Relaxed crystal structures

Sr3NiPtO6 (R-3c), relaxed in r2SCAN:
{"group": "R-3c", "cell": {"a": 9.581, "c": 11.198}, "sites": [["Sr", "18e", 0.3647, 0, 0.25], ["Ni", "6a", 0, 0, 0.25], ["Pt", "6b", 0, 0, 0], ["O", "36f", 0.0256, 0.1741, 0.3851]]}

Sr3NiScO6 (R-3c), relaxed in r2SCAN:
{"group": "R-3c", "cell": {"a": 9.651, "c": 10.804}, "sites": [["Sr", "18e", 0.3709, 0, 0.25], ["Sc", "6a", 0, 0, 0.25], ["Ni", "6b", 0, 0, 0], ["O", "36f", 0.0218, 0.1712, 0.3846]]}

Ca3NiTcO6 (R-3c), relaxed in r2SCAN:
{"group": "R-3c", "cell": {"a": 9.243, "c": 10.817}, "sites": [["Ca", "18e", 0.3582, 0, 0.25], ["Ni", "6a", 0, 0, 0.25], ["Tc", "6b", 0, 0, 0], ["O", "36f", 0.03, 0.1838, 0.387]]}

La3AgNiO6 (R-3c), relaxed in r2SCAN:
{"group": "R-3c", "cell": {"a": 9.475, "c": 11.742}, "sites": [["La", "18e", 0.3616, 0, 0.25], ["Ag", "6a", 0, 0, 0.25], ["Ni", "6b", 0, 0, 0], ["O", "36f", 0.031, 0.1969, 0.3993]]}

Ba3CeNiO6 (R-3c), relaxed in r2SCAN:
{"group": "R-3c", "cell": {"a": 10.366, "c": 11.535}, "sites": [["Ba", "18e", 0.3716, 0, 0.25], ["Ce", "6a", 0, 0, 0.25], ["Ni", "6b", 0, 0, 0], ["O", "36f", 0.0213, 0.1709, 0.3835]]}

Ba3NiPuO6 (R-3c), relaxed in r2SCAN:
{"group": "R-3c", "cell": {"a": 10.351, "c": 11.538}, "sites": [["Ba", "18e", 0.3716, 0, 0.25], ["Pu", "6a", 0, 0, 0.25], ["Ni", "6b", 0, 0, 0], ["O", "36f", 0.0236, 0.171, 0.3828]]}

Ra3CeNiO6 (R-3c), relaxed in r2SCAN:
{"group": "R-3c", "cell": {"a": 10.647, "c": 11.647}, "sites": [["Ra", "18e", 0.3717, 0, 0.25], ["Ce", "6a", 0, 0, 0.25], ["Ni", "6b", 0, 0, 0], ["O", "36f", 0.0215, 0.167, 0.3826]]}

Ca3NiCrO6 (R-3c), relaxed in r2SCAN:
{"group": "R-3c", "cell": {"a": 9.138, "c": 10.44}, "sites": [["Ca", "18e", 0.3624, 0, 0.25], ["Ni", "6a", 0, 0, 0.25], ["Cr", "6b", 0, 0, 0], ["O", "36f", 0.0297, 0.1804, 0.3904]]}

Sr3NiCmO6 (R-3c), relaxed in r2SCAN:
{"group": "R-3c", "cell": {"a": 9.754, "c": 11.367}, "sites": [["Sr", "18e", 0.3714, 0, 0.25], ["Cm", "6a", 0, 0, 0.25], ["Ni", "6b", 0, 0, 0], ["O", "36f", 0.0225, 0.1789, 0.3917]]}

Ba3NiCmO6 (R-3c), relaxed in r2SCAN:
{"group": "R-3c", "cell": {"a": 10.308, "c": 11.572}, "sites": [["Ba", "18e", 0.3689, 0, 0.25], ["Cm", "6a", 0, 0, 0.25], ["Ni", "6b", 0, 0, 0], ["O", "36f", 0.0187, 0.1688, 0.3895]]}

Sr3LuNiO6 (R-3c), relaxed in r2SCAN:
{"group": "R-3c", "cell": {"a": 9.704, "c": 11.055}, "sites": [["Sr", "18e", 0.3707, 0, 0.25], ["Lu", "6a", 0, 0, 0.25], ["Ni", "6b", 0, 0, 0], ["O", "36f", 0.0228, 0.1748, 0.3886]]}
